Relaxed structures: Fm-3m Ag(100) on I4/mcm TlInTe2(100)

15 cells of Ag(100) on 2 of TlInTe2(100), with [011] along [010]; the film is strained by +0.2% and −1.5% in the plane and +0.9% along its normal. The learned potential PET-MAD placed the film on the substrate, for up to three pairs of terminations. DFT then relaxed up to 6 Å on each side of the interface, with the rest of the substrate held and the rest of the film rigid, and the same atoms of each slab alone.

The interface (Ag90In24Te48Tl24), relaxed in r2SCAN+rVV10:
186
Lattice="0 8.5344 0 -14.4605 0 0 0 0 50.4" pbc="T T F"
Te -7.238 1.565 6.781
Te -0.007 1.565 6.781
Te -10.854 6.982 6.786
Te -3.624 6.982 6.786
In -12.659 0.013 8.252
In -9.043 0.005 8.251
In -5.429 0.013 8.252
In -1.813 0.005 8.251
Tl -12.654 4.28 8.505
Tl -9.036 4.254 8.503
Tl -5.423 4.28 8.505
Tl -1.806 4.254 8.503
Te -7.234 7.028 9.847
Te -0.004 7.028 9.847
Te -10.848 1.517 9.85
Te -3.618 1.517 9.85
Te -7.231 2.722 11.126
Te -0.001 2.722 11.126
Te -10.845 5.811 11.125
Te -3.615 5.811 11.125
Tl -12.653 0 12.655
Tl -9.038 0 12.655
Tl -5.423 0 12.655
Tl -1.808 0 12.655
In -12.653 4.267 12.655
In -9.038 4.267 12.655
In -5.423 4.267 12.655
In -1.808 4.267 12.655
Te -10.845 2.728 14.194
Te -3.615 2.728 14.194
Te -7.23 5.806 14.194
Te 0 5.806 14.194
Te -7.23 1.539 15.383
Te 0 1.539 15.383
Te -10.845 6.995 15.383
Te -3.615 6.995 15.383
In -12.653 0 16.922
In -9.038 0 16.922
In -5.423 0 16.922
In -1.808 0 16.922
Tl -12.653 4.267 16.922
Tl -9.038 4.267 16.922
Tl -5.423 4.267 16.922
Tl -1.808 4.267 16.922
Te -10.845 1.539 18.462
Te -3.615 1.539 18.462
Te -7.23 6.995 18.462
Te 0 6.995 18.462
Te -7.23 2.728 19.65
Te 0 2.728 19.65
Te -10.845 5.806 19.65
Te -3.615 5.806 19.65
Tl -12.653 0 21.19
Tl -9.038 0 21.19
Tl -5.423 0 21.19
Tl -1.808 0 21.19
In -12.653 4.267 21.19
In -9.038 4.267 21.19
In -5.423 4.267 21.19
In -1.808 4.267 21.19
Te -10.845 2.728 22.729
Te -3.615 2.728 22.729
Te -7.23 5.806 22.729
Te 0 5.806 22.729
Te -7.23 1.539 23.918
Te 0 1.539 23.918
Te -10.845 6.995 23.918
Te -3.615 6.995 23.918
In -12.653 0 25.457
In -9.038 0 25.457
In -5.423 0 25.457
In -1.808 0 25.457
Tl -12.653 4.267 25.457
Tl -9.038 4.267 25.457
Tl -5.423 4.267 25.457
Tl -1.808 4.267 25.457
Te -10.842 1.507 27.037
Te -3.628 1.518 27.015
Te -14.447 7.019 27.017
Te -7.234 7.031 27.04
Te -7.217 2.626 28.106
Te -0.037 2.566 28.102
Te -10.875 5.921 28.106
Te -3.563 5.948 28.081
In -12.592 4.131 29.446
In -5.495 4.423 29.428
In -1.833 4.23 29.502
In -9.028 4.294 29.476
Tl -12.879 0.008 29.837
Tl -9.044 0.01 29.816
Tl -5.173 8.52 29.832
Tl -1.767 0.025 31.043
Te -3.762 2.899 31.1
Te -14.386 5.635 31.055
Te -10.758 2.754 31.174
Te -7.294 5.812 31.198
Ag -8.9 1.419 33.325
Ag -6.057 1.449 33.349
Ag -8.93 4.277 33.332
Ag -8.983 7.154 33.332
Ag -11.91 1.355 33.389
Ag -0.262 1.406 33.358
Ag -0.253 4.203 33.427
Ag -11.826 4.29 33.38
Ag -6.033 4.276 33.365
Ag -3.141 4.345 33.425
Ag -11.816 7.106 33.358
Ag -3.148 7.144 33.371
Ag -5.96 7.194 33.372
Ag -3.137 1.412 33.473
Ag -0.25 7.143 33.463
Ag -10.368 0.018 35.389
Ag -7.496 0.009 35.381
Ag -4.612 0.03 35.435
Ag -13.258 2.84 35.428
Ag -10.366 2.845 35.409
Ag -7.498 2.868 35.388
Ag -4.624 2.877 35.437
Ag -1.695 2.858 35.444
Ag -13.241 5.677 35.438
Ag -10.359 5.692 35.394
Ag -7.49 5.716 35.407
Ag -4.608 5.714 35.425
Ag -1.707 5.697 35.443
Ag -13.258 8.527 35.44
Ag -1.7 0.007 35.456
Ag -11.817 1.426 37.465
Ag -8.924 1.432 37.464
Ag -6.058 1.44 37.474
Ag -3.153 1.439 37.467
Ag -0.248 1.431 37.489
Ag -11.808 4.272 37.479
Ag -8.929 4.279 37.469
Ag -6.053 4.285 37.479
Ag -3.153 4.282 37.485
Ag -0.249 4.274 37.486
Ag -11.806 7.117 37.477
Ag -8.937 7.128 37.461
Ag -6.045 7.133 37.466
Ag -3.156 7.125 37.487
Ag -0.248 7.115 37.468
Ag -13.269 0.011 39.515
Ag -10.377 0.011 39.515
Ag -7.485 0.011 39.515
Ag -4.593 0.011 39.515
Ag -1.701 0.011 39.515
Ag -13.269 2.856 39.515
Ag -10.377 2.856 39.515
Ag -7.485 2.856 39.515
Ag -4.593 2.856 39.515
Ag -1.701 2.856 39.515
Ag -13.269 5.701 39.515
Ag -10.377 5.701 39.515
Ag -7.485 5.701 39.515
Ag -4.593 5.701 39.515
Ag -1.701 5.701 39.515
Ag -11.826 1.431 41.581
Ag -8.934 1.431 41.581
Ag -6.041 1.431 41.581
Ag -3.149 1.431 41.581
Ag -0.257 1.431 41.581
Ag -11.826 4.276 41.581
Ag -8.934 4.276 41.581
Ag -6.041 4.276 41.581
Ag -3.149 4.276 41.581
Ag -0.257 4.276 41.581
Ag -11.826 7.12 41.581
Ag -8.934 7.12 41.581
Ag -6.041 7.12 41.581
Ag -3.149 7.12 41.581
Ag -0.257 7.12 41.581
Ag -13.273 0.01 43.608
Ag -10.38 0.01 43.608
Ag -7.488 0.01 43.608
Ag -4.596 0.01 43.608
Ag -1.704 0.01 43.608
Ag -13.273 2.855 43.608
Ag -10.38 2.855 43.608
Ag -7.488 2.855 43.608
Ag -4.596 2.855 43.608
Ag -1.704 2.855 43.608
Ag -13.273 5.7 43.608
Ag -10.38 5.7 43.608
Ag -7.488 5.7 43.608
Ag -4.596 5.7 43.608
Ag -1.704 5.7 43.608

The strained slab of Fm-3m Ag(100) alone (Ag90), relaxed in r2SCAN+rVV10:
90
Lattice="0 8.5344 0 -14.4605 0 0 0 0 24" pbc="T T F"
Ag -11.82 1.437 6.928
Ag -8.928 1.437 6.928
Ag -6.036 1.437 6.928
Ag -3.144 1.437 6.928
Ag -0.252 1.437 6.928
Ag -11.82 4.281 6.928
Ag -8.928 4.281 6.928
Ag -6.036 4.281 6.928
Ag -3.144 4.281 6.928
Ag -0.252 4.281 6.928
Ag -11.82 7.126 6.928
Ag -8.928 7.126 6.928
Ag -6.036 7.126 6.928
Ag -3.144 7.126 6.928
Ag -0.252 7.126 6.928
Ag -13.266 0.014 8.935
Ag -10.374 0.014 8.935
Ag -7.481 0.014 8.935
Ag -4.589 0.014 8.935
Ag -1.697 0.014 8.935
Ag -13.266 2.858 8.935
Ag -10.374 2.858 8.935
Ag -7.481 2.858 8.935
Ag -4.589 2.858 8.935
Ag -1.697 2.858 8.935
Ag -13.266 5.703 8.935
Ag -10.374 5.703 8.935
Ag -7.481 5.703 8.935
Ag -4.589 5.703 8.935
Ag -1.697 5.703 8.935
Ag -11.819 1.436 10.991
Ag -8.927 1.436 10.991
Ag -6.035 1.436 10.991
Ag -3.143 1.436 10.991
Ag -0.251 1.436 10.991
Ag -11.819 4.281 10.991
Ag -8.927 4.281 10.991
Ag -6.035 4.281 10.991
Ag -3.143 4.281 10.991
Ag -0.251 4.281 10.991
Ag -11.819 7.126 10.991
Ag -8.927 7.126 10.991
Ag -6.035 7.126 10.991
Ag -3.143 7.126 10.991
Ag -0.251 7.126 10.991
Ag -13.265 0.014 13.029
Ag -10.373 0.014 13.029
Ag -7.481 0.014 13.029
Ag -4.589 0.014 13.029
Ag -1.696 0.014 13.029
Ag -13.265 2.859 13.029
Ag -10.373 2.859 13.029
Ag -7.481 2.859 13.029
Ag -4.589 2.859 13.029
Ag -1.696 2.859 13.029
Ag -13.265 5.704 13.029
Ag -10.373 5.704 13.029
Ag -7.481 5.704 13.029
Ag -4.589 5.704 13.029
Ag -1.696 5.704 13.029
Ag -11.821 1.433 15.095
Ag -8.929 1.433 15.095
Ag -6.037 1.433 15.095
Ag -3.145 1.433 15.095
Ag -0.253 1.433 15.095
Ag -11.821 4.278 15.095
Ag -8.929 4.278 15.095
Ag -6.037 4.278 15.095
Ag -3.145 4.278 15.095
Ag -0.253 4.278 15.095
Ag -11.821 7.123 15.095
Ag -8.929 7.123 15.095
Ag -6.037 7.123 15.095
Ag -3.145 7.123 15.095
Ag -0.253 7.123 15.095
Ag -13.268 0.013 17.122
Ag -10.376 0.013 17.122
Ag -7.484 0.013 17.122
Ag -4.592 0.013 17.122
Ag -1.7 0.013 17.122
Ag -13.268 2.857 17.122
Ag -10.376 2.857 17.122
Ag -7.484 2.857 17.122
Ag -4.592 2.857 17.122
Ag -1.7 2.857 17.122
Ag -13.268 5.702 17.122
Ag -10.376 5.702 17.122
Ag -7.484 5.702 17.122
Ag -4.592 5.702 17.122
Ag -1.7 5.702 17.122
